Relaxed structures from a DFT study of interstitial H near the interface of SiO2 on Si(110)

They can include metastable forms and reference structures, such as a clean host or a free molecule. Learned potentials proposed many of the starting structures, and made any amorphous part.

A periodic cell (H7O73Si152, charge +1), relaxed in r2SCAN:
232
Lattice="10.8886 0 0 0 11.5491 0 -0.1241 0.8352 31.0585" pbc="T T T"
Si 1.531 4.095 0.514
Si 1.508 0.313 0.588
Si 7.931 2.154 0.605
Si 7.965 6.078 0.623
Si 2.913 2.197 0.744
Si 2.872 6.044 0.661
Si 1.444 7.896 0.651
Si 2.73 9.866 0.679
Si 6.636 0.204 0.814
Si 6.678 4.129 0.828
Si 6.696 8.032 0.842
Si 8.078 9.922 0.787
Si 9.511 2.196 2.409
Si 0.037 4.111 2.413
Si 9.528 6.036 2.429
Si 0.021 0.294 2.469
Si 0.002 7.955 2.531
Si 9.551 9.905 2.601
Si 5.35 0.245 2.743
Si 4.077 6.037 2.68
Si 3.998 9.88 2.669
Si 4.057 2.202 2.768
Si 5.404 4.115 2.762
Si 5.386 7.99 2.757
Si 8.191 2.191 4.423
Si 8.193 6.038 4.433
Si 1.3 0.278 4.482
Si 1.293 4.122 4.452
Si 2.659 6.039 4.537
Si 1.304 7.959 4.51
Si 8.185 9.895 4.532
Si 6.825 0.267 4.552
Si 2.641 2.202 4.595
Si 6.843 4.116 4.574
Si 6.834 7.966 4.576
Si 2.64 9.893 4.555
Si 10.856 0.267 6.426
Si 9.505 2.19 6.391
Si 10.853 4.121 6.402
Si 4.064 6.038 6.437
Si 9.501 6.045 6.402
Si 10.859 7.964 6.448
Si 4.063 9.898 6.441
Si 5.431 0.274 6.451
Si 4.063 2.199 6.469
Si 5.438 4.12 6.464
Si 5.427 7.967 6.465
Si 9.509 9.891 6.465
Si 1.339 0.262 8.35
Si 8.14 2.186 8.324
Si 1.338 4.119 8.332
Si 8.127 6.055 8.329
Si 6.774 0.267 8.379
Si 2.69 2.188 8.373
Si 6.79 4.112 8.383
Si 2.71 6.041 8.363
Si 1.365 7.975 8.353
Si 6.772 7.976 8.394
Si 2.719 9.899 8.376
Si 8.137 9.895 8.377
Si 9.503 2.193 10.244
Si 9.56 6.073 10.201
Si 4.024 2.161 10.304
Si -0.015 4.116 10.268
Si 5.366 4.099 10.258
Si 4.048 6.051 10.305
Si 0.023 8.003 10.289
Si 5.422 7.968 10.321
Si 4.054 9.888 10.323
Si 9.511 9.898 10.287
Si -0.016 11.819 10.283
Si 5.418 11.807 10.301
Si 8.17 2.112 12.19
Si 2.672 2.185 12.229
Si 6.552 3.794 12.239
Si 1.334 4.126 12.198
Si 2.695 6.05 12.223
Si 8.383 6.375 12.193
Si 8.181 9.905 12.229
Si 1.322 11.806 12.229
Si 6.767 11.777 12.226
H 7.514 5.052 12.295
Si 1.345 7.981 12.253
Si 6.752 8.042 12.27
Si 2.708 9.9 12.264
Si 4.029 2.136 14.146
Si 9.517 2.193 14.113
Si -0.016 4.117 14.12
Si 4.071 6.065 14.13
Si 5.348 4.077 14.218
Si 9.564 6.091 14.181
Si 0.023 8.014 14.215
Si 5.417 7.984 14.227
Si 4.031 9.892 14.227
Si 9.499 9.898 14.181
Si -0.018 11.818 14.169
Si 5.418 11.803 14.157
Si 8.208 2.188 16.041
Si 1.455 4.1 15.964
Si 2.717 6.06 16.037
Si 8.066 6.053 15.991
Si 2.751 2.147 16.097
Si 6.79 4.084 16.072
Si 8.081 9.903 16.064
Si 1.31 11.834 16.123
Si 6.779 11.846 16.067
Si 1.319 7.973 16.189
Si 6.706 7.989 16.205
Si 2.682 9.901 16.194
Si 9.5 5.932 17.815
Si 9.63 2.32 17.946
Si 0.17 4.184 17.869
Si 4.118 2.176 18.031
Si 5.45 4.108 18.032
Si 4.027 5.984 17.979
Si 10.681 7.952 18.024
Si 9.415 9.949 17.974
Si 5.463 11.796 18.02
Si -0.057 11.808 18.063
Si 5.285 7.934 18.174
Si 4 9.974 18.182
O 8.576 2.761 19.136
O 8.573 5.514 19.118
H 3.213 2.186 19.219
O 1 4.328 19.297
O 3.075 5.952 19.316
O 6.45 11.716 19.331
O 6.362 4.131 19.409
O 8.524 10.065 19.358
O 0.864 11.597 19.408
O 6.097 7.658 19.594
O 3.132 10.282 19.557
Si 7.95 4.141 19.725
Si 1.899 5.322 20.223
Si 0.277 7.912 20.318
Si 7.435 10.839 20.268
Si 1.77 10.654 20.374
O 1.02 6.547 20.802
O 1.063 9.256 20.763
H 9.835 7.944 20.949
Si 6.106 8.175 21.126
O 6.642 9.703 21.098
O 8.307 4.134 21.27
O 8.108 11.876 21.303
O 2.514 4.498 21.45
O 1.962 11.46 21.743
O 4.62 8.205 21.781
O 6.988 7.197 22.085
O 3.121 2.092 22.367
O 4.969 3.98 22.353
Si 3.376 3.682 22.522
Si 8.748 4.604 22.735
Si 7.72 0.832 22.795
O 6.632 2.018 22.776
O 9.201 6.167 22.799
Si 2.103 0.979 22.95
O 9.989 3.722 23.238
Si 8.107 7.271 23.277
O 0.731 1.697 23.42
Si 6.101 3.414 23.383
Si 4.442 8.331 23.391
O 8.417 8.866 23.437
O 9.055 1.275 23.558
O 7.386 4.377 23.602
O 7.027 11.168 23.571
O 3.197 9.27 23.758
Si 10.233 2.292 23.965
O 2.949 4.051 24.049
O 4.13 6.854 23.997
O 5.82 8.926 24.018
Si 7.229 9.711 24.194
O 2.7 11.77 24.252
O 0.781 10.084 24.598
H 0.345 9.232 24.659
O 5.355 3.266 24.823
O 7.831 6.847 24.835
Si 2.38 10.259 24.752
Si 3.908 3.793 25.342
Si 3.62 6.69 25.531
O 10.146 2.533 25.57
O 2.016 6.952 25.622
O 7.594 9.913 25.755
O 10.299 7.161 25.9
O 9.089 4.882 26.116
O 4.014 5.225 26.098
Si 8.822 6.477 26.067
H 6.702 0.708 26.281
O 3.266 2.673 26.296
O 2.851 10.006 26.287
O 4.379 7.841 26.362
Si 9.473 3.436 26.733
Si 0.817 7.022 26.701
Si 6.772 10.885 26.778
O 5.299 10.286 26.948
Si 4.071 9.272 27.056
O 8.13 2.796 27.388
O 8.148 7.036 27.422
O 1.372 1.29 27.56
O 0.888 5.732 27.644
Si 2.649 2.261 27.718
O 1.027 8.282 27.678
O 10.475 3.571 28.002
O 7.474 10.85 28.236
O 9.862 12.011 28.333
O 2.179 3.606 28.5
O 9.691 9.406 28.484
O 3.737 1.461 28.617
Si 0.801 4.447 28.595
O 3.857 8.894 28.619
O 7.375 4.947 28.701
Si 0.539 12.107 28.732
O 5.929 2.827 28.834
Si 7.45 3.347 28.751
Si 7.421 6.545 28.769
Si 0.364 9.164 28.839
O 5.914 7.141 28.852
O 1.114 10.6 28.913
Si 8.935 10.787 28.871
Si 4.762 7.989 29.616
Si 4.808 2.04 29.676
O 8.301 2.902 30.073
O 0.564 4.869 30.141
O 8.3 6.976 30.077
O 0.669 1.322 30.16
O 0.478 8.492 30.305
O 3.768 6.987 30.418
O 5.533 0.876 30.535
O 8.867 10.868 30.482
O 5.513 8.99 30.639
H 3.552 10.7 30.6
O 4.019 3.022 30.695
H 5.588 5.029 30.763

A periodic cell (H7O73Si152, charge +1), relaxed in r2SCAN:
232
Lattice="10.8886 0 0 0 11.5491 0 -0.1241 0.8352 31.0585" pbc="T T T"
Si 1.524 4.099 0.514
Si 1.502 0.315 0.588
Si 7.922 2.156 0.589
Si 7.955 6.078 0.623
Si 2.906 2.2 0.744
Si 2.863 6.049 0.659
Si 1.432 7.899 0.651
Si 2.721 9.866 0.678
Si 6.628 0.205 0.81
Si 6.667 4.13 0.823
Si 6.687 8.034 0.845
Si 8.07 9.923 0.788
Si 9.509 2.198 2.376
Si 0.03 4.117 2.414
Si 9.518 6.038 2.43
Si 0.015 0.294 2.471
Si -0.009 7.956 2.532
Si 9.542 9.907 2.602
Si 5.337 0.244 2.737
Si 4.065 6.042 2.679
Si 3.985 9.88 2.67
Si 4.047 2.204 2.77
Si 5.391 4.119 2.755
Si 5.378 7.993 2.762
Si 8.167 2.193 4.364
Si 8.187 6.043 4.436
Si 1.29 0.28 4.49
Si 6.811 0.262 4.545
Si 1.285 4.125 4.457
Si 2.649 6.044 4.537
Si 1.29 7.961 4.511
Si 8.179 9.896 4.535
Si 2.631 2.204 4.6
Si 6.831 4.124 4.566
Si 6.824 7.969 4.583
Si 2.627 9.891 4.557
Si 9.507 2.194 6.302
Si 5.399 0.262 6.436
Si 10.85 0.265 6.443
Si 10.845 4.133 6.412
Si 4.046 6.051 6.442
Si 9.494 6.054 6.407
Si 4.039 9.882 6.449
Si 4.048 2.2 6.476
Si 5.413 4.128 6.451
Si 5.429 7.967 6.481
Si 10.86 7.966 6.459
Si 9.504 9.89 6.47
Si 7.913 2.197 8.031
Si 1.341 4.114 8.342
Si 8.151 6.059 8.349
Si 1.349 0.278 8.367
Si 2.71 2.199 8.403
Si 6.731 4.178 8.395
Si 2.706 6.044 8.379
Si 1.344 7.968 8.382
Si 6.772 7.972 8.419
Si 2.707 9.893 8.398
Si 8.151 9.888 8.391
Si 6.722 11.763 8.381
H 9.028 2.152 9.168
Si 4.053 2.196 10.334
Si 5.412 4.12 10.342
Si 0.041 4.185 10.311
Si 4.06 6.051 10.314
Si 9.497 6.059 10.289
Si -0.005 7.971 10.319
Si 4.058 9.89 10.341
Si 9.505 9.886 10.321
Si 0.051 11.757 10.339
Si 5.411 11.822 10.334
Si 5.428 7.973 10.352
Si 9.73 2.194 10.597
Si 8.156 6.059 12.223
Si 6.787 11.788 12.243
Si 2.699 2.196 12.256
Si 8.11 2.191 12.274
Si 1.373 4.146 12.253
Si 6.787 4.142 12.252
Si 2.728 6.067 12.251
Si 1.341 7.974 12.271
Si 6.786 7.981 12.286
Si 2.729 9.878 12.293
Si 8.168 9.885 12.253
Si 1.375 11.795 12.286
Si 9.54 2.19 14.145
Si 9.509 6.06 14.143
Si 4.084 2.18 14.15
Si -0.014 4.128 14.153
Si 5.421 4.112 14.176
Si 4.101 6.073 14.16
Si -0.008 7.973 14.212
Si 5.439 7.992 14.236
Si 4.055 9.893 14.25
Si 9.508 9.885 14.191
Si -0.011 11.806 14.193
Si 5.428 11.816 14.167
Si 1.469 4.104 15.984
Si 8.087 6.049 16.01
Si 2.724 6.064 16.049
Si 2.779 2.161 16.09
Si 8.215 2.197 16.067
Si 6.793 4.095 16.084
Si 8.093 9.903 16.077
Si 1.333 11.844 16.135
Si 6.794 11.848 16.076
Si 1.309 7.965 16.181
Si 6.724 7.985 16.215
Si 2.68 9.894 16.198
Si 9.513 5.938 17.834
Si 0.182 4.19 17.887
Si 4.126 2.177 18.037
Si 9.643 2.326 17.965
Si 5.456 4.109 18.04
Si 4.035 5.986 17.99
Si 10.694 7.958 18.035
Si 9.43 9.956 17.983
Si 5.466 11.795 18.021
Si -0.04 11.816 18.072
Si 5.296 7.935 18.177
Si 4.003 9.97 18.183
O 8.587 5.518 19.139
H 3.214 2.18 19.22
O 8.591 2.765 19.159
O 1.012 4.332 19.317
O 3.086 5.961 19.33
O 6.449 11.711 19.336
O 6.371 4.134 19.417
O 8.538 10.077 19.368
O 0.876 11.604 19.421
O 6.104 7.662 19.601
O 3.141 10.279 19.563
Si 7.957 4.145 19.738
Si 1.91 5.331 20.236
Si 0.288 7.921 20.327
Si 7.44 10.843 20.273
Si 1.782 10.658 20.382
O 1.032 6.556 20.817
O 1.072 9.265 20.782
H 9.846 7.949 20.959
Si 6.111 8.18 21.131
O 6.655 9.705 21.109
O 8.3 4.139 21.287
O 8.106 11.885 21.309
O 2.525 4.509 21.465
O 4.624 8.212 21.787
O 1.982 11.466 21.751
O 6.988 7.201 22.095
O 3.132 2.102 22.382
O 4.979 3.992 22.372
Si 3.385 3.692 22.535
Si 8.752 4.608 22.747
Si 7.723 0.838 22.802
O 6.634 2.022 22.793
O 9.204 6.172 22.813
Si 2.114 0.986 22.956
O 9.998 3.728 23.244
Si 8.108 7.276 23.284
O 0.739 1.701 23.426
Si 6.108 3.42 23.4
Si 4.444 8.337 23.395
O 8.42 8.871 23.448
O 9.062 1.281 23.561
O 7.397 4.377 23.625
O 7.034 11.174 23.582
O 3.196 9.273 23.765
Si 10.24 2.296 23.966
O 4.132 6.86 24.005
O 5.819 8.934 24.026
O 2.954 4.06 24.061
Si 7.23 9.716 24.201
O 2.704 11.776 24.263
H 0.348 9.233 24.622
O 0.779 10.09 24.601
O 5.359 3.272 24.84
O 7.826 6.854 24.843
Si 2.379 10.264 24.754
Si 3.911 3.8 25.353
Si 3.621 6.696 25.538
O 10.149 2.539 25.573
O 2.016 6.955 25.63
O 7.588 9.915 25.765
O 10.297 7.17 25.903
O 9.091 4.89 26.119
O 4.016 5.234 26.11
Si 8.82 6.484 26.07
H 6.698 0.714 26.285
O 3.264 2.682 26.307
O 2.843 10.01 26.291
O 4.377 7.849 26.37
Si 9.47 3.441 26.731
Si 0.814 7.027 26.704
Si 6.765 10.89 26.783
O 5.29 10.297 26.957
Si 4.064 9.28 27.059
O 8.12 2.804 27.376
O 8.148 7.041 27.427
O 1.36 1.296 27.562
O 0.878 5.737 27.65
Si 2.639 2.267 27.722
O 1.023 8.285 27.685
O 10.463 3.574 28.008
O 7.464 10.856 28.243
O 9.851 12.016 28.337
O 2.167 3.609 28.508
O 9.682 9.411 28.483
O 3.72 1.462 28.626
Si 0.789 4.451 28.598
O 3.849 8.902 28.624
Si 7.434 3.351 28.737
O 7.356 4.95 28.698
Si 0.529 12.113 28.734
O 5.914 2.827 28.824
Si 7.413 6.549 28.769
Si 0.356 9.169 28.84
O 5.909 7.15 28.855
O 1.104 10.606 28.917
Si 8.926 10.791 28.873
Si 4.755 7.996 29.618
Si 4.798 2.042 29.675
O 8.285 2.901 30.058
O 0.552 4.872 30.146
O 8.293 6.973 30.08
O 0.658 1.326 30.164
O 0.463 8.498 30.307
O 3.762 6.99 30.418
O 5.526 0.878 30.531
O 8.862 10.867 30.485
O 5.502 8.994 30.646
H 3.546 10.699 30.602
O 4.016 3.024 30.7
H 5.577 5.032 30.758

A periodic cell (H7O73Si152, charge +1), relaxed in r2SCAN:
232
Lattice="10.8886 0 0 0 11.5491 0 -0.1241 0.8352 31.0585" pbc="T T T"
Si 1.538 4.096 0.515
Si 1.514 0.315 0.59
Si 7.938 2.156 0.605
Si 7.973 6.08 0.617
Si 2.92 2.198 0.746
Si 2.879 6.045 0.665
Si 1.453 7.898 0.652
Si 2.738 9.868 0.68
Si 6.644 0.205 0.815
Si 6.686 4.131 0.831
Si 6.703 8.033 0.845
Si 8.085 9.923 0.79
Si 9.519 2.197 2.41
Si 0.045 4.111 2.413
Si 9.541 6.038 2.413
Si 0.029 0.295 2.474
Si 0.011 7.957 2.531
Si 9.559 9.906 2.603
Si 5.362 0.247 2.745
Si 4.086 6.039 2.683
Si 4.007 9.883 2.669
Si 4.066 2.202 2.769
Si 5.412 4.115 2.765
Si 5.394 7.993 2.761
Si 8.2 2.192 4.425
Si 1.306 4.121 4.449
Si 8.197 6.039 4.402
Si 1.308 0.279 4.487
Si 2.669 6.04 4.54
Si 1.318 7.963 4.507
Si 8.197 9.897 4.535
Si 6.835 0.268 4.554
Si 2.653 2.2 4.598
Si 6.851 4.115 4.577
Si 6.844 7.969 4.58
Si 2.653 9.897 4.557
Si 9.525 6.047 6.348
Si -0.018 0.271 6.436
Si 9.511 2.188 6.396
Si -0.024 4.115 6.396
Si 4.074 6.039 6.441
Si -0.017 7.972 6.442
Si 4.074 9.899 6.446
Si 5.444 0.273 6.456
Si 4.075 2.196 6.471
Si 5.447 4.119 6.472
Si 5.439 7.966 6.475
Si 9.519 9.896 6.47
Si 8.128 6.047 8.246
Si 8.146 2.188 8.33
Si 1.368 4.11 8.315
Si 1.38 7.978 8.348
Si 1.349 0.27 8.366
Si 6.777 0.269 8.39
Si 2.725 2.185 8.389
Si 6.79 4.109 8.399
Si 2.723 6.042 8.369
Si 6.782 7.978 8.41
Si 2.732 9.906 8.383
Si 8.143 9.898 8.379
Si 9.726 6.05 9.957
Si 4.062 2.193 10.325
Si 9.491 2.183 10.263
Si 0.026 4.064 10.259
Si 5.42 4.127 10.321
Si 4.057 6.045 10.31
Si 0.041 8.025 10.295
Si 5.422 7.964 10.341
Si 4.062 9.893 10.335
Si 9.497 9.896 10.3
Si -0.018 11.815 10.297
Si 5.425 11.817 10.318
H 8.623 6.07 11.106
Si 2.682 2.188 12.236
Si 8.149 2.182 12.208
Si 1.34 4.128 12.217
Si 2.704 6.048 12.233
Si 8.166 9.897 12.246
Si 1.324 11.81 12.237
Si 6.781 11.805 12.236
Si 6.721 4.06 12.281
Si 1.344 7.969 12.269
Si 6.714 8.042 12.318
Si 2.7 9.899 12.271
Si 7.924 6.05 12.536
Si 9.512 2.18 14.115
Si -0.022 4.098 14.138
Si 4.038 2.159 14.153
Si 5.367 4.089 14.205
Si 4.065 6.063 14.155
Si 9.542 6.054 14.199
Si -0.015 7.993 14.206
Si 4.005 9.918 14.246
Si 9.491 9.895 14.188
Si -0.021 11.811 14.176
Si 5.413 11.817 14.159
Si 5.369 8.009 14.258
Si 8.202 2.192 16.047
Si 1.448 4.097 15.981
Si 8.052 6.047 16.026
Si 2.699 6.061 16.049
Si 2.752 2.151 16.1
Si 6.771 4.082 16.089
Si 8.072 9.906 16.072
Si 1.298 11.845 16.135
Si 6.772 11.851 16.073
Si 1.292 7.966 16.183
Si 6.695 7.993 16.213
Si 2.651 9.904 16.204
Si 9.491 5.935 17.844
Si 0.159 4.183 17.884
Si 4.107 2.175 18.042
Si 9.616 2.322 17.957
Si 5.437 4.108 18.049
Si 4.016 5.986 17.988
Si 10.671 7.957 18.032
Si 9.405 9.952 17.981
Si 5.45 11.795 18.022
Si -0.069 11.814 18.073
Si 5.274 7.937 18.18
Si 3.984 9.974 18.183
O 8.552 2.762 19.139
O 8.568 5.516 19.149
H 3.199 2.176 19.227
O 0.994 4.329 19.309
O 3.066 5.96 19.327
O 6.433 11.71 19.337
O 6.348 4.141 19.428
O 8.513 10.067 19.364
O 0.853 11.599 19.418
O 6.086 7.663 19.6
O 3.124 10.283 19.563
Si 7.936 4.14 19.74
Si 1.892 5.326 20.233
Si 0.27 7.917 20.326
Si 7.423 10.841 20.273
Si 1.763 10.657 20.381
O 1.01 6.55 20.812
O 1.057 9.26 20.775
H 9.828 7.95 20.956
Si 6.097 8.178 21.132
O 6.637 9.704 21.11
O 8.301 4.116 21.284
O 8.097 11.881 21.305
O 2.51 4.504 21.461
O 1.962 11.464 21.749
O 4.612 8.209 21.788
O 6.978 7.198 22.091
O 3.121 2.097 22.375
O 4.967 3.987 22.363
Si 3.374 3.687 22.531
Si 8.746 4.603 22.742
Si 7.716 0.837 22.798
O 6.626 2.02 22.784
O 9.195 6.167 22.795
Si 2.103 0.982 22.955
O 9.992 3.729 23.248
Si 8.103 7.272 23.276
O 0.731 1.7 23.424
Si 6.099 3.417 23.391
Si 4.438 8.335 23.398
O 8.413 8.867 23.437
O 9.054 1.283 23.556
O 7.386 4.378 23.613
O 7.029 11.172 23.579
O 3.191 9.27 23.768
Si 10.233 2.295 23.967
O 4.132 6.856 24.004
O 5.815 8.932 24.022
O 2.948 4.055 24.058
Si 7.228 9.713 24.196
O 2.698 11.773 24.258
O 0.777 10.088 24.614
H 0.343 9.234 24.662
O 5.354 3.269 24.832
O 7.833 6.848 24.836
Si 2.377 10.262 24.761
Si 3.907 3.796 25.349
Si 3.621 6.693 25.538
O 10.147 2.532 25.574
O 2.017 6.953 25.625
O 7.593 9.91 25.758
O 10.301 7.166 25.903
O 9.095 4.885 26.119
O 4.014 5.229 26.106
Si 8.824 6.479 26.067
H 6.707 0.708 26.286
O 3.267 2.676 26.303
O 2.852 10.012 26.294
O 4.378 7.845 26.37
Si 9.476 3.438 26.735
Si 0.819 7.024 26.705
Si 6.775 10.884 26.782
O 5.301 10.289 26.958
Si 4.071 9.277 27.062
O 8.133 2.799 27.389
O 8.148 7.039 27.419
O 1.374 1.292 27.565
O 0.887 5.735 27.65
Si 2.651 2.263 27.724
O 1.032 8.284 27.681
O 10.477 3.572 28.006
O 7.479 10.847 28.24
O 9.865 12.011 28.336
O 2.181 3.608 28.506
O 9.696 9.406 28.486
O 3.739 1.462 28.623
Si 0.802 4.449 28.599
O 3.858 8.899 28.627
O 7.372 4.949 28.7
Si 0.541 12.109 28.736
O 5.933 2.825 28.836
Si 7.452 3.35 28.751
Si 7.421 6.548 28.766
Si 0.37 9.165 28.842
O 5.915 7.145 28.853
O 1.118 10.602 28.918
Si 8.94 10.786 28.873
Si 4.765 7.993 29.62
Si 4.813 2.04 29.68
O 8.306 2.908 30.074
O 0.567 4.871 30.146
O 8.303 6.979 30.072
O 0.671 1.323 30.165
O 0.484 8.493 30.308
O 3.775 6.987 30.421
O 5.538 0.877 30.539
O 8.874 10.867 30.485
O 5.517 8.991 30.645
H 3.56 10.704 30.601
O 4.027 3.025 30.698
H 5.594 5.029 30.767

A periodic cell (H7O73Si152, net moment 1 μB), relaxed in r2SCAN:
232
Lattice="10.8886 0 0 0 11.5491 0 -0.1241 0.8352 31.0585" pbc="T T T"
Si 1.53 4.1 0.526
Si 1.506 0.32 0.604
Si 7.93 2.161 0.618
Si 7.965 6.083 0.633
Si 2.872 6.05 0.673
Si 1.442 7.902 0.665
Si 2.73 9.872 0.694
Si 6.634 0.211 0.828
Si 2.912 2.203 0.758
Si 6.675 4.135 0.838
Si 8.075 9.929 0.8
Si 6.694 8.038 0.852
Si 9.508 2.202 2.423
Si 0.036 4.116 2.424
Si 9.528 6.039 2.438
Si 0.018 0.3 2.484
Si -0.004 7.963 2.54
Si 9.546 9.912 2.612
Si 4.075 6.044 2.69
Si 3.998 9.887 2.682
Si 5.351 0.252 2.757
Si 4.055 2.208 2.782
Si 5.403 4.121 2.772
Si 5.387 7.996 2.767
Si 8.189 2.197 4.441
Si 8.198 6.038 4.443
Si 1.297 0.282 4.499
Si 1.291 4.129 4.464
Si 2.648 6.053 4.541
Si 1.296 7.971 4.518
Si 8.186 9.9 4.548
Si 6.824 0.272 4.57
Si 2.637 2.206 4.611
Si 6.837 4.123 4.589
Si 6.842 7.964 4.583
Si 2.643 9.897 4.57
Si 10.855 0.271 6.449
Si 9.505 2.2 6.41
Si 10.851 4.13 6.415
Si 4.045 6.055 6.438
Si 9.498 6.053 6.418
Si 4.087 9.882 6.441
Si 5.43 0.277 6.469
Si 4.057 2.203 6.484
Si 5.406 4.14 6.461
Si 5.444 7.958 6.47
Si 10.86 7.966 6.463
Si 9.511 9.894 6.482
Si 1.411 0.233 8.32
Si 8.07 2.239 8.291
Si 1.337 4.116 8.342
Si 8.134 6.055 8.35
Si 6.772 0.276 8.399
Si 2.706 2.199 8.404
Si 6.736 4.157 8.383
Si 2.705 6.042 8.377
Si 1.348 7.967 8.381
Si 6.775 7.977 8.412
Si 2.751 9.864 8.377
Si 8.136 9.905 8.39
H 10.191 1.232 10.302
Si 4.056 2.198 10.328
Si 9.245 2.545 10.266
Si 5.408 4.128 10.329
Si -0.012 4.187 10.273
Si 4.053 6.052 10.312
Si 9.498 6.067 10.274
Si -0.009 7.958 10.315
Si 5.429 7.971 10.348
Si 9.494 9.832 10.31
Si 4.069 9.89 10.338
Si 0.248 11.458 10.302
Si 5.418 11.821 10.322
Si 2.684 2.192 12.235
Si 8.077 2.238 12.246
Si 1.33 4.121 12.211
Si 2.697 6.046 12.234
Si 8.147 6.057 12.208
Si 8.16 9.903 12.243
Si 6.786 11.814 12.232
Si 6.745 4.16 12.266
Si 1.338 7.971 12.261
Si 6.788 7.987 12.28
Si 2.746 9.862 12.297
Si 1.401 11.768 12.289
Si 4.067 2.181 14.135
Si 9.525 2.194 14.096
Si -0.026 4.125 14.132
Si 9.501 6.06 14.127
Si 5.384 4.127 14.182
Si 4.068 6.077 14.154
Si -0.017 7.972 14.199
Si 5.435 7.979 14.229
Si 9.502 9.885 14.177
Si -0.024 11.809 14.166
Si 5.423 11.82 14.154
Si 4.069 9.885 14.251
Si 8.214 2.198 16.031
Si 1.456 4.105 15.965
Si 8.083 6.044 15.999
Si 2.706 6.07 16.046
Si 2.767 2.161 16.075
Si 6.783 4.093 16.07
Si 8.081 9.903 16.06
Si 1.322 11.845 16.112
Si 6.788 11.853 16.064
Si 1.295 7.97 16.172
Si 6.72 7.977 16.206
Si 2.674 9.894 16.185
Si 9.505 5.932 17.822
Si 9.633 2.325 17.937
Si 0.175 4.187 17.87
Si 4.117 2.179 18.02
Si 5.453 4.108 18.027
Si 4.028 5.984 17.979
Si 10.677 7.96 18.02
Si 9.416 9.959 17.966
Si 5.458 11.797 18.007
Si -0.049 11.816 18.05
Si 5.288 7.936 18.163
Si 3.994 9.973 18.169
O 8.58 2.757 19.137
O 8.583 5.513 19.134
H 3.213 2.183 19.209
O 1.007 4.329 19.303
O 3.091 5.952 19.332
O 6.429 11.711 19.337
O 6.363 4.13 19.414
O 8.528 10.084 19.357
O 0.863 11.603 19.407
O 6.095 7.664 19.595
O 3.137 10.285 19.558
Si 7.951 4.137 19.72
Si 1.901 5.329 20.221
Si 0.279 7.921 20.305
Si 7.43 10.845 20.261
Si 1.772 10.658 20.365
O 1.023 6.556 20.8
O 1.066 9.263 20.768
H 9.842 7.951 20.951
Si 6.106 8.181 21.121
O 6.655 9.704 21.108
O 8.303 4.121 21.273
O 8.096 11.885 21.304
O 2.502 4.509 21.464
O 1.963 11.463 21.742
O 4.622 8.216 21.785
O 6.979 7.2 22.093
O 3.114 2.1 22.378
O 4.961 3.988 22.362
Si 3.367 3.69 22.527
Si 8.743 4.603 22.73
Si 7.711 0.837 22.794
O 6.617 2.018 22.787
O 9.195 6.166 22.799
Si 2.096 0.98 22.947
O 9.987 3.728 23.246
Si 8.103 7.271 23.276
O 0.723 1.695 23.424
Si 6.095 3.419 23.386
Si 4.443 8.336 23.392
O 8.416 8.866 23.442
O 9.044 1.285 23.56
O 7.383 4.378 23.604
O 7.027 11.171 23.578
O 3.196 9.273 23.765
Si 10.226 2.296 23.966
O 4.129 6.86 24.002
O 5.817 8.932 24.029
O 2.944 4.058 24.057
Si 7.229 9.713 24.196
O 2.691 11.774 24.255
H 0.359 9.214 24.617
O 0.78 10.076 24.613
O 5.352 3.275 24.831
O 7.83 6.848 24.837
Si 2.379 10.262 24.755
Si 3.904 3.799 25.347
Si 3.617 6.697 25.535
O 10.14 2.535 25.575
O 2.013 6.96 25.627
O 7.596 9.915 25.758
O 10.296 7.165 25.906
O 9.086 4.886 26.123
O 4.008 5.233 26.104
Si 8.818 6.48 26.072
H 6.704 0.71 26.282
O 3.266 2.679 26.304
O 2.855 10.016 26.29
O 4.376 7.848 26.367
Si 9.472 3.439 26.74
Si 0.814 7.029 26.708
Si 6.776 10.887 26.781
O 5.303 10.289 26.954
Si 4.072 9.279 27.061
O 8.131 2.799 27.398
O 8.143 7.041 27.425
O 1.372 1.298 27.57
Si 2.65 2.269 27.727
O 0.886 5.74 27.651
O 1.025 8.29 27.683
O 10.477 3.577 28.005
O 7.478 10.856 28.238
O 9.864 12.018 28.342
O 2.18 3.616 28.503
O 9.692 9.414 28.492
O 3.738 1.469 28.624
Si 0.8 4.455 28.603
O 3.858 8.901 28.624
O 7.372 4.952 28.7
Si 0.541 12.115 28.743
O 5.928 2.832 28.842
Si 7.449 3.353 28.762
Si 7.417 6.551 28.776
Si 0.366 9.171 28.848
O 5.909 7.144 28.854
O 1.116 10.607 28.916
Si 8.936 10.794 28.881
Si 4.761 7.995 29.624
Si 4.807 2.047 29.688
O 8.301 2.912 30.083
O 0.564 4.874 30.148
O 8.296 6.981 30.082
O 0.672 1.327 30.17
O 0.481 8.499 30.311
O 3.764 6.995 30.422
O 5.532 0.883 30.544
O 8.862 10.876 30.489
O 5.517 8.996 30.641
H 3.545 10.706 30.608
O 4.014 3.03 30.701
H 5.593 5.033 30.765
